Relaxed structures: LaAl0.75Sc0.25O3/Ba0.5Sr0.5TiO3 on SrTiO3(001)

Each layer is strained to the substrate's lattice, and an alloy is one ordered cell. In a superlattice, the layers' middles were held while the interfaces relaxed.

Bulk LaAl0.75Sc0.25O3, strained in its (001) plane, started from a⁻a⁻c⁻ tilts (LaAl0.75Sc0.25O3), relaxed in r2SCAN:
{"group": "P-1", "cell": {"a": 5.524, "b": 5.524, "c": 7.662, "alpha": 90.05, "beta": 90.41, "gamma": 90.0}, "sites": [["Al", "1a", 0, 0, 0], ["Al", "1b", 0, 0, 0.5], ["Al", "1e", 0.5, 0.5, 0], ["La", "2i", 0.0042, 0.501, 0.2437], ["La", "2i", 0.4906, 0.0011, 0.7568], ["O", "2i", 0.0126, 0.0522, 0.7537], ["O", "2i", 0.1976, 0.7205, 0.5224], ["O", "2i", 0.2398, 0.2585, 0.03], ["O", "2i", 0.2583, 0.7606, 0.9786], ["O", "2i", 0.2801, 0.1973, 0.4719], ["O", "2i", 0.4923, 0.4492, 0.7635], ["Sc", "1h", 0.5, 0.5, 0.5]]}

A superlattice of the two layers (10 Al, 5 Ba, 13 La, 72 O, 3 Sc, 6 Sr and 11 Ti atoms), relaxed in r2SCAN:
120
Lattice="5.524 0 0 0 5.524 0 0.0222 0.1794 46.7885" pbc="T T T"
Ti 5.5 0 0.059
O 4.214 1.447 0.068
Al 2.783 2.764 0.066
O 4.123 4.158 0.078
O 2.69 2.753 1.985
Sr 5.52 2.767 2.028
O 0.055 5.526 1.996
Ba 2.761 5.525 1.998
Ti 2.751 2.761 3.937
O 1.348 1.405 4.007
O 4.159 1.397 3.959
O 1.357 4.128 4.001
O 4.166 4.12 3.955
Ti 0.002 5.525 4.006
O 2.773 2.762 5.975
Sr 5.52 2.762 5.976
Ba 2.761 5.524 5.971
O 5.512 5.522 5.969
O 1.36 1.402 7.959
O 4.164 1.402 7.959
Ti 2.762 2.762 7.959
O 1.36 4.122 7.959
O 4.164 4.122 7.959
Ti 5.524 5.524 7.959
O 2.762 2.762 9.949
Sr 5.524 2.762 9.949
Ba 2.762 5.524 9.949
O 5.524 5.524 9.949
O 1.36 1.402 11.939
O 4.164 1.402 11.939
Ti 2.762 2.762 11.939
O 1.36 4.122 11.939
O 4.164 4.122 11.939
Ti 5.524 5.524 11.939
O 2.762 2.762 13.929
Sr 5.524 2.762 13.929
Ba 2.762 5.524 13.929
O 5.524 5.524 13.929
O 1.365 1.398 15.911
O 4.168 1.411 15.945
Ti 2.755 2.762 15.93
O 1.352 4.117 15.922
Ti 5.529 5.527 15.937
O 4.158 4.127 15.952
O 2.702 2.756 17.936
Sr 5.527 2.759 17.897
O 0.04 5.548 17.931
Ba 2.769 5.523 17.928
O 4.239 4.061 19.848
O 4.08 1.314 19.933
O 1.336 1.439 20.04
Ti 2.793 2.767 19.953
O 1.474 4.233 20.048
Ti 5.528 5.523 19.965
Sr 0.016 2.766 21.911
O 2.906 2.824 21.873
O 5.358 5.5 21.874
La 2.784 5.52 21.973
O 1.476 1.305 23.593
O 1.352 4.131 23.672
Al 2.756 2.773 23.752
Al 0.027 5.535 23.791
O 4.193 1.433 23.871
O 4.09 4.229 23.921
La 0.016 2.743 25.609
O 2.536 2.742 25.585
La 2.757 5.532 25.641
O 0.239 0.11 25.668
O 4.465 3.99 27.403
O 3.957 1.105 27.473
Sc 2.771 2.803 27.611
Al 5.522 5.566 27.616
O 1.075 1.608 27.808
O 1.565 4.493 27.765
O 3.041 2.864 29.643
La 5.525 2.87 29.585
O 5.254 5.505 29.568
La 2.773 5.603 29.586
O 1.439 1.389 31.237
O 1.328 4.163 31.301
Al 2.771 2.831 31.465
Al 5.533 5.593 31.465
O 4.213 1.5 31.629
O 4.102 4.273 31.694
La 0.017 2.794 33.328
O 2.492 2.802 33.277
La 2.766 5.584 33.333
O 0.298 0.151 33.353
O 3.992 1.187 35.124
O 4.446 4.072 35.082
Sc 2.774 2.859 35.296
Al 5.536 5.621 35.296
O 1.102 1.646 35.51
O 1.556 4.53 35.468
O 5.25 5.566 37.239
O 3.056 2.915 37.315
La 5.531 2.924 37.264
La 2.782 5.657 37.259
O 1.456 1.436 38.911
O 1.327 4.21 38.97
Al 2.784 2.889 39.129
Al 5.536 5.65 39.124
O 4.234 1.568 39.288
O 4.1 4.341 39.35
O 2.519 2.86 40.942
O 0.286 0.196 41.014
La 0.033 2.857 40.993
La 2.773 5.647 40.993
O 3.981 1.217 42.813
O 4.486 4.105 42.787
Al 0.033 5.679 42.932
Sc 2.784 2.915 42.969
O 1.085 1.731 43.139
O 1.606 4.623 43.107
La 2.793 0.193 44.932
O 5.344 5.64 44.871
O 2.989 2.934 44.987
La 5.539 2.971 44.957
O 1.462 1.533 46.652
O 1.391 4.267 46.682
